Relaxed surfaces of TaCo2B2 (I4/mmm)

Miller indices refer to the conventional cell with roughly a = 3.4 Å, c = 8.4 Å. A slab's termination, or an adsorbate's site, needn't be the most stable one. Unless it was free, the lattice is the bulk crystal's, which may come from another functional.

A (103) slab (8 B, 8 Co and 4 Ta atoms), relaxed in r2SCAN:
20
Lattice="3.3541 0 0 -1.6771 6.5603 0 0 0 22.4337" pbc="T T F"
Co 1.677 1.44 7.459
B 0 5.824 7.733
Ta 1.677 3.969 8.145
B 0 2.138 8.312
Co 0 0.041 8.423
Co 0 5.361 9.648
B 0 3.266 9.743
Ta 1.677 1.409 10.139
B 1.677 6.114 10.505
Co 1.677 4.034 10.669
Co 0 2.785 11.765
B 0 0.705 11.928
Ta 0 5.41 12.295
B 1.677 3.553 12.691
Co 1.677 1.458 12.786
Co 0 0.217 14.011
B 1.677 4.681 14.121
Ta 0 2.85 14.289
B 1.677 0.995 14.7
Co 0 5.379 14.975

A (103) slab with O added as an adsorbate (16 B, 16 Co, 1 O and 8 Ta atoms), relaxed in r2SCAN with the first 20 atoms held:
41
Lattice="6.7083 0 0 -1.6771 6.5603 0 0 0 22.4337" pbc="T T F"
Co 1.677 1.44 6.209
Co 5.031 1.44 6.209
B 0 5.824 6.483
B 3.354 5.824 6.483
Ta 1.677 3.969 6.895
Ta 5.031 3.969 6.895
B 0 2.138 7.062
B 3.354 2.138 7.062
Co 0 0.041 7.173
Co 3.354 0.041 7.173
Co 0 5.361 8.398
Co 3.354 5.361 8.398
B 0 3.266 8.493
B 3.354 3.266 8.493
Ta 1.677 1.409 8.889
Ta 5.031 1.409 8.889
B 1.677 6.114 9.255
B 5.031 6.114 9.255
Co 1.677 4.034 9.419
Co 5.031 4.034 9.419
Co 0.004 2.789 10.523
Co 3.349 2.784 10.519
B -0.012 0.707 10.674
B 3.367 0.706 10.673
Ta 3.356 5.406 11.039
Ta 0.001 5.408 11.053
B 1.68 3.535 11.447
B 5.026 3.549 11.425
Co 1.676 1.434 11.534
Co 5.032 1.489 11.561
Co -0.013 0.193 12.73
Co 3.368 0.214 12.728
B 1.683 4.73 12.835
B 5.026 4.641 12.868
Ta 0.062 2.854 13.084
Ta 3.287 2.865 13.082
B 5.033 0.955 13.452
B 1.68 0.931 13.598
Co -0.002 5.38 13.675
Co 3.358 5.394 13.707
O 1.672 2.153 14.324
